Relaxed crystal structures

InRhVO6 (P-1), relaxed in r2SCAN:
{"group": "P-1", "cell": {"a": 5.167, "b": 5.177, "c": 9.411, "alpha": 79.73, "beta": 84.21, "gamma": 60.69}, "sites": [["In", "2i", 0.1636, 0.1557, 0.0505], ["Rh", "2i", 0.4852, 0.4276, 0.2461], ["V", "2i", 0.1781, 0.2488, 0.7092], ["O", "2i", 0.1308, 0.7725, 0.1326], ["O", "2i", 0.1548, 0.432, 0.3586], ["O", "2i", 0.1969, 0.4856, 0.8686], ["O", "2i", 0.2195, 0.9503, 0.6396], ["O", "2i", 0.4483, 0.8975, 0.8677], ["O", "2i", 0.469, 0.3134, 0.6438]]}

InRhVO6 (P42nm), relaxed in r2SCAN:
{"group": "P4_2nm", "cell": {"a": 4.622, "c": 9.199}, "sites": [["In", "2a", 0, 0, 0], ["Rh", "2a", 0, 0, 0.3316], ["V", "2a", 0, 0, 0.6691], ["O", "4c", 0.3223, 0.3223, 0.0074], ["O", "4c", 0.2976, 0.2976, 0.3144], ["O", "4c", 0.2894, 0.2894, 0.6768]]}

InRhVO6 (P21), relaxed in r2SCAN:
{"group": "P2_1", "cell": {"a": 4.933, "b": 14.058, "c": 6.315, "beta": 89.87}, "sites": [["In", "2a", 0.914, 0, 0.8736], ["In", "2a", 0.911, 0.0013, 0.3744], ["Rh", "2a", 0.4315, 0.1578, 0.1284], ["Rh", "2a", 0.4295, 0.1579, 0.6248], ["V", "2a", 0.941, 0.2821, 0.3767], ["V", "2a", 0.4173, 0.8653, 0.1231], ["O", "2a", 0.2749, 0.0942, 0.8738], ["O", "2a", 0.2923, 0.0872, 0.375], ["O", "2a", 0.7571, 0.0821, 0.1209], ["O", "2a", 0.7531, 0.0783, 0.6273], ["O", "2a", 0.1066, 0.2447, 0.1629], ["O", "2a", 0.1064, 0.2444, 0.59], ["O", "2a", 0.6042, 0.2284, 0.3768], ["O", "2a", 0.5689, 0.2359, 0.8774], ["O", "2a", 0.5682, 0.9051, 0.9078], ["O", "2a", 0.5713, 0.9046, 0.3371], ["O", "2a", 0.093, 0.918, 0.1246], ["O", "2a", 0.0614, 0.9078, 0.6228]]}

InRhVO6 (Pm), relaxed in r2SCAN:
{"group": "Pm", "cell": {"a": 4.899, "b": 6.369, "c": 28.036, "beta": 95.83}, "sites": [["In", "2c", 0, 0.2508, 0], ["In", "2c", 0.4602, 0.2503, 0.1765], ["In", "2c", 0.9194, 0.2501, 0.353], ["In", "2c", 0.3655, 0.2491, 0.5293], ["Rh", "1a", 0.9284, 0, 0.6105], ["Rh", "1b", 0.9279, 0.5, 0.6105], ["Rh", "2c", 0.4665, 0.2499, 0.683], ["Rh", "1a", 1.0093, 0, 0.7558], ["Rh", "1b", 1.0099, 0.5, 0.7564], ["Rh", "2c", 0.552, 0.2482, 0.8282], ["V", "1a", 0.5358, 0, 0.066], ["V", "1a", 0.9964, 0, 0.2425], ["V", "1a", 0.4562, 0, 0.4196], ["V", "1a", 0.0737, 0, 0.8902], ["V", "1b", 0.4634, 0.5, 0.9327], ["V", "1b", 0.9243, 0.5, 0.1098], ["V", "1b", 0.3839, 0.5, 0.2862], ["V", "1b", 0.8313, 0.5, 0.4614], ["O", "2c", 0.3743, 0.2142, 0.0448], ["O", "2c", 0.835, 0.214, 0.2212], ["O", "2c", 0.2933, 0.2132, 0.3983], ["O", "1a", 0.8509, 0, 0.0403], ["O", "1a", 0.3118, 0, 0.217], ["O", "1a", 0.7689, 0, 0.3933], ["O", "1b", 0.8924, 0.5, 0.0457], ["O", "1b", 0.352, 0.5, 0.2222], ["O", "1b", 0.8009, 0.5, 0.3974], ["O", "2c", 0.6255, 0.2868, 0.9539], ["O", "2c", 0.0876, 0.2862, 0.1304], ["O", "2c", 0.5473, 0.2859, 0.3065], ["O", "2c", -0.0025, 0.2858, 0.4806], ["O", "1b", 0.1487, 0.5, 0.9582], ["O", "1b", 0.6101, 0.5, 0.135], ["O", "1b", 0.0705, 0.5, 0.3117], ["O", "1b", 0.5236, 0.5, 0.4893], ["O", "1a", 0.1106, 0, 0.9535], ["O", "1a", 0.5652, 0, 0.1293], ["O", "1a", 0.0252, 0, 0.3059], ["O", "1a", 0.4866, 0, 0.4834], ["O", "2c", 0.749, 0.2493, 0.5774], ["O", "1a", 0.2097, 0, 0.567], ["O", "1b", 0.2143, 0.5, 0.5691], ["O", "1a", 0.6245, 0, 0.6515], ["O", "1b", 0.625, 0.5, 0.6518], ["O", "2c", 0.1154, 0.2495, 0.6422], ["O", "2c", 0.8205, 0.25, 0.724], ["O", "1a", 0.3142, 0, 0.715], ["O", "1b", 0.3163, 0.5, 0.7156], ["O", "1a", 0.6866, 0, 0.7939], ["O", "1b", 0.7086, 0.5, 0.798], ["O", "2c", 0.1974, 0.253, 0.7888], ["O", "2c", 0.9004, 0.2148, 0.8718], ["O", "1a", 0.3943, 0, 0.8631], ["O", "1b", 0.4307, 0.5, 0.868]]}

InRhVO6 (Pc), relaxed in r2SCAN:
{"group": "Pc", "cell": {"a": 27.646, "b": 5.605, "c": 5.006, "beta": 91.74}, "sites": [["V", "2a", 0, 0.1727, 0.25], ["V", "2a", 0.1697, 0.1802, 0.2271], ["V", "2a", 0.3402, 0.1802, 0.2167], ["V", "2a", 0.5107, 0.1783, 0.2033], ["In", "2a", 0.0851, 0.7014, 0.2359], ["In", "2a", 0.2559, 0.7008, 0.2254], ["In", "2a", 0.4266, 0.7009, 0.2152], ["In", "2a", 0.5973, 0.6956, 0.205], ["Rh", "2a", 0.6834, 0.1513, 0.1728], ["Rh", "2a", 0.7633, 0.6433, 0.1924], ["Rh", "2a", 0.8423, 0.1444, 0.2062], ["Rh", "2a", 0.9198, 0.6454, 0.2211], ["O", "2a", 0.0351, 0.9075, 0.4459], ["O", "2a", 0.0413, 0.3781, 0.3746], ["O", "2a", 0.2044, 0.8983, 0.4282], ["O", "2a", 0.2117, 0.3734, 0.3669], ["O", "2a", 0.375, 0.8978, 0.4173], ["O", "2a", 0.3823, 0.373, 0.3569], ["O", "2a", 0.5449, 0.8952, 0.4022], ["O", "2a", 0.5535, 0.368, 0.3452], ["O", "2a", 0.9646, 0.8798, 0.0524], ["O", "2a", 0.959, 0.3684, 0.0735], ["O", "2a", 0.1327, 0.9052, 0.0186], ["O", "2a", 0.1267, 0.3786, 0.0938], ["O", "2a", 0.3031, 0.9064, 0.0069], ["O", "2a", 0.2973, 0.3795, 0.0841], ["O", "2a", 0.4735, 0.9072, -0.0045], ["O", "2a", 0.468, 0.3803, 0.0743], ["O", "2a", 0.643, 0.9162, -0.019], ["O", "2a", 0.6397, 0.3907, 0.048], ["O", "2a", 0.7201, 0.8809, 0.3445], ["O", "2a", 0.7253, 0.3861, 0.3557], ["O", "2a", 0.8034, 0.892, 0.0284], ["O", "2a", 0.8018, 0.3878, 0.0284], ["O", "2a", 0.8807, 0.8919, 0.3808], ["O", "2a", 0.8824, 0.3923, 0.388]]}

InRhVO6 (P-1), relaxed in r2SCAN:
{"group": "P-1", "cell": {"a": 5.06, "b": 7.904, "c": 6.414, "alpha": 79.29, "beta": 91.53, "gamma": 69.17}, "sites": [["Rh", "2i", -0.001, 0.1631, 0.0886], ["In", "2i", 0.0152, 0.1869, 0.5809], ["V", "2i", 0.3628, 0.4099, 0.2576], ["O", "2i", 0.1941, 0.0109, 0.3548], ["O", "2i", 0.2037, 0.0107, 0.8999], ["O", "2i", 0.237, 0.3216, 0.081], ["O", "2i", 0.271, 0.3442, 0.499], ["O", "2i", 0.2174, 0.6553, 0.1942], ["O", "2i", 0.2602, 0.6764, 0.7265]]}

InRhVO6 (Pmmn), relaxed in r2SCAN:
{"group": "Pmmn", "origin": 2, "cell": {"a": 6.085, "b": 6.36, "c": 22.576}, "sites": [["Rh", "2a", 0.25, 0.25, 0.074], ["Rh", "2b", 0.25, 0.75, 0.0736], ["Rh", "4e", 0.25, 0, 0.9343], ["In", "4e", 0.25, 0.002, 0.2254], ["In", "4e", 0.25, 0, 0.5918], ["V", "2a", 0.25, 0.25, 0.8065], ["V", "2b", 0.25, 0.75, 0.7303], ["V", "2a", 0.25, 0.25, 0.4541], ["V", "2b", 0.25, 0.75, 0.3629], ["O", "4e", 0.25, 0.0006, 0.1288], ["O", "4e", 0.25, -0.0015, 0.0206], ["O", "4e", 0.25, 0.0301, 0.8467], ["O", "4e", 0.25, 0.5398, 0.6873], ["O", "4e", 0.25, 0.0392, 0.497], ["O", "4e", 0.25, 0.5372, 0.321], ["O", "4f", 0.5593, 0.25, 0.0695], ["O", "4f", 0.4404, 0.25, 0.9344], ["O", "4f", 0.5117, 0.25, 0.7719], ["O", "4f", 0.4903, 0.25, 0.2312], ["O", "4f", 0.5076, 0.25, 0.4149], ["O", "4f", 0.4915, 0.25, 0.5982]]}

InRhVO6 (Cmcm), relaxed in r2SCAN:
{"group": "Cmcm", "cell": {"a": 6.2, "b": 21.272, "c": 6.341}, "sites": [["Rh", "4a", 0, 0, 0], ["Rh", "4c", 0, 0.4987, 0.25], ["In", "8f", 0, 0.3404, 0.0005], ["V", "4c", 0, 0.1384, 0.25], ["V", "4c", 0, 0.8082, 0.25], ["O", "8f", 0, 0.0924, 0.0367], ["O", "8f", 0, 0.2357, 0.5337], ["O", "8f", 0, 0.4424, -0.0051], ["O", "8g", 0.2707, 0.1675, 0.25], ["O", "8g", 0.2692, 0.8413, 0.25], ["O", "8g", 0.3084, 0.4955, 0.25]]}

InRhVO6 (P-1), relaxed in r2SCAN:
{"group": "P-1", "cell": {"a": 4.89, "b": 6.393, "c": 27.962, "alpha": 90.09, "beta": 95.89, "gamma": 90.09}, "sites": [["In", "1a", 0, 0, 0], ["In", "1c", 0, 0.5, 0], ["In", "2i", 0.4642, 0.0029, 0.1785], ["In", "2i", 0.4584, 0.5036, 0.1752], ["In", "2i", 0.9082, -0.0052, 0.35], ["Rh", "2i", 0.908, 0.4952, 0.3524], ["Rh", "2i", 0.4589, 0.2513, 0.4272], ["Rh", "2i", 0.4575, 0.7466, 0.427], ["Rh", "1b", 0, 0, 0.5], ["Rh", "1g", 0, 0.5, 0.5], ["V", "2i", 0.5368, 0.7523, 0.0665], ["V", "2i", 0.9986, 0.7429, 0.2439], ["V", "2i", 0.9249, 0.2499, 0.1103], ["V", "2i", 0.3819, 0.2622, 0.2862], ["O", "2i", 0.3751, 0.9651, 0.0453], ["O", "2i", 0.3737, 0.5384, 0.0457], ["O", "2i", 0.8517, 0.7504, 0.041], ["O", "2i", 0.8941, 0.2492, 0.0465], ["O", "2i", 0.0906, 0.0396, 0.1321], ["O", "2i", 0.084, 0.4667, 0.1302], ["O", "2i", 0.6105, 0.2493, 0.136], ["O", "2i", 0.5674, 0.7556, 0.1304], ["O", "2i", 0.8363, 0.9599, 0.2247], ["O", "2i", 0.8354, 0.5345, 0.2207], ["O", "2i", 0.3126, 0.7492, 0.218], ["O", "2i", 0.3475, 0.2595, 0.2224], ["O", "2i", 0.5334, 0.0409, 0.3028], ["O", "2i", 0.5699, 0.4691, 0.307], ["O", "2i", 0.0691, 0.2649, 0.3135], ["O", "2i", 0.0304, 0.7306, 0.3081], ["O", "2i", 0.2896, -0.0025, 0.3929], ["O", "2i", 0.2582, 0.5014, 0.3947], ["O", "2i", 0.7615, 0.2604, 0.3868], ["O", "2i", 0.7447, 0.7322, 0.384], ["O", "2i", 0.1546, 0.248, 0.4681], ["O", "2i", 0.1538, 0.7519, 0.4681], ["O", "2i", 0.6551, -0.0009, 0.458], ["O", "2i", 0.6401, 0.4994, 0.4602]]}

InRhVO6 (P-1), relaxed in r2SCAN:
{"group": "P-1", "cell": {"a": 4.64, "b": 5.526, "c": 15.379, "alpha": 98.18, "beta": 92.16, "gamma": 91.32}, "sites": [["In", "2i", 0.0053, 0.1106, 0.2527], ["In", "2i", 0.0137, 0.2269, 0.5869], ["Rh", "2i", 0.0057, 0.6911, 0.0819], ["Rh", "2i", 0.4826, 0.8036, 0.9189], ["V", "2i", 0.4734, 0.7078, 0.5811], ["V", "2i", 0.4803, 0.591, 0.2506], ["O", "2i", 0.1905, 0.0029, 0.8713], ["O", "2i", 0.2096, 0.3898, 0.0322], ["O", "2i", 0.2442, 0.192, 0.7072], ["O", "2i", 0.2467, 0.894, 0.5331], ["O", "2i", 0.2477, 0.7612, 0.1958], ["O", "2i", 0.2626, 0.083, 0.3694], ["O", "2i", 0.2566, 0.6454, 0.6711], ["O", "2i", 0.2692, 0.5056, 0.8608], ["O", "2i", 0.2886, 0.4063, 0.513], ["O", "2i", 0.2965, 0.5629, 0.3464], ["O", "2i", 0.3017, 0.886, 0.0318], ["O", "2i", 0.3466, 0.2817, 0.197]]}
